Relaxed crystal structures

Tl3Ni2F7 (Cmmm), relaxed in r2SCAN+U+rVV10:
{"group": "Cmmm", "cell": {"a": 4.054, "b": 21.994, "c": 4.011}, "sites": [["Tl", "2a", 0, 0, 0], ["Tl", "4i", 0, 0.1863, 0], ["Ni", "4j", 0, 0.4068, 0.5], ["F", "2c", 0.5, 0, 0.5], ["F", "4i", 0, 0.4059, 0], ["F", "4j", 0, 0.0942, 0.5], ["F", "4j", 0, 0.3175, 0.5]]}

Ba2NiF6 (I4/mmm), relaxed in r2SCAN+U+rVV10:
{"group": "I4/mmm", "cell": {"a": 4.055, "c": 15.986}, "sites": [["Ni", "2a", 0, 0, 0], ["Ba", "4e", 0, 0, 0.3505], ["F", "4c", 0, 0.5, 0], ["F", "4e", 0, 0, 0.1211], ["F", "4d", 0, 0.5, 0.25]]}

Pb2NiF6 (I4/mmm), relaxed in r2SCAN+U+rVV10:
{"group": "I4/mmm", "cell": {"a": 3.926, "c": 15.533}, "sites": [["Ni", "2a", 0, 0, 0], ["Pb", "4e", 0, 0, 0.347], ["F", "4c", 0, 0.5, 0], ["F", "4e", 0, 0, 0.127], ["F", "4d", 0, 0.5, 0.25]]}

Pb2NiF6 (P42/ncm), relaxed in r2SCAN+U+rVV10:
{"group": "P4_2/ncm", "origin": 2, "cell": {"a": 5.575, "c": 15.669}, "sites": [["Pb", "8i", 0.008, 0.008, 0.1537], ["Ni", "4c", 0, 0, 0.5], ["F", "4a", 0.75, 0.25, 0], ["F", "4b", 0.75, 0.25, 0.75], ["F", "4e", 0.25, 0.25, 0.2575], ["F", "4e", 0.25, 0.25, 0.4734], ["F", "8i", 0.0425, 0.0425, 0.6238]]}

Ba2NiF6 (P-3m1), relaxed in r2SCAN+U+rVV10:
{"group": "P-3m1", "cell": {"a": 5.71, "c": 4.49}, "sites": [["Ba", "2d", "1/3", "2/3", 0.2676], ["Ni", "1a", 0, 0, 0], ["F", "6i", 0.1717, 0.8283, 0.7652]]}

Pb2NiF6 (P-3m1), relaxed in r2SCAN+U+rVV10:
{"group": "P-3m1", "cell": {"a": 5.63, "c": 4.234}, "sites": [["Pb", "2d", "1/3", "2/3", 0.2667], ["Ni", "1a", 0, 0, 0], ["F", "6i", 0.1751, 0.8249, 0.7591]]}

Pb2NiF6 (P-3), relaxed in r2SCAN+U+rVV10:
{"group": "P-3", "cell": {"a": 5.735, "c": 4.177}, "sites": [["Pb", "2d", "1/3", "2/3", 0.2644], ["Ni", "1a", 0, 0, 0], ["F", "6g", 0.1124, 0.3468, 0.764]]}

Sr2NiF6 (P-3), relaxed in r2SCAN+U+rVV10:
{"group": "P-3", "cell": {"a": 5.697, "c": 4.052}, "sites": [["Sr", "2d", "1/3", "2/3", 0.2663], ["Ni", "1a", 0, 0, 0], ["F", "6g", 0.1093, 0.3518, 0.7621]]}

Ca2NiF6 (P-3), relaxed in r2SCAN+U+rVV10:
{"group": "P-3", "cell": {"a": 5.609, "c": 3.72}, "sites": [["Ca", "2d", "1/3", "2/3", 0.2648], ["Ni", "1a", 0, 0, 0], ["F", "6g", 0.0893, 0.361, 0.7588]]}

Hg2NiF6 (P-3), relaxed in r2SCAN+U+rVV10:
{"group": "P-3", "cell": {"a": 5.618, "c": 3.893}, "sites": [["Hg", "2d", "1/3", "2/3", 0.2665], ["Ni", "1a", 0, 0, 0], ["F", "6g", 0.0818, 0.3507, 0.758]]}

Sr2NiF6 (Pbca), relaxed in r2SCAN+U+rVV10:
{"group": "Pbca", "cell": {"a": 5.634, "b": 5.37, "c": 15.797}, "sites": [["Ni", "4a", 0, 0, 0], ["Sr", "8c", 0.0092, 0.0017, 0.3427], ["F", "8c", 0.1874, 0.3165, 0.0232], ["F", "8c", 0.9344, 0.9837, 0.12], ["F", "8c", 0.251, 0.2504, 0.242]]}

Sr2NiF6 (P21/c), relaxed in r2SCAN+U+rVV10:
{"group": "P2_1/c", "cell": {"a": 5.696, "b": 4.05, "c": 11.41, "beta": 119.98}, "sites": [["Ni", "2a", 0, 0, 0], ["Sr", "4e", 0.6665, 0.259, 0.1663], ["F", "4e", 0.3521, 0.7621, 0.0549], ["F", "4e", 0.7586, 0.7569, 0.8251], ["F", "4e", 0.8909, 0.7636, 0.1216]]}
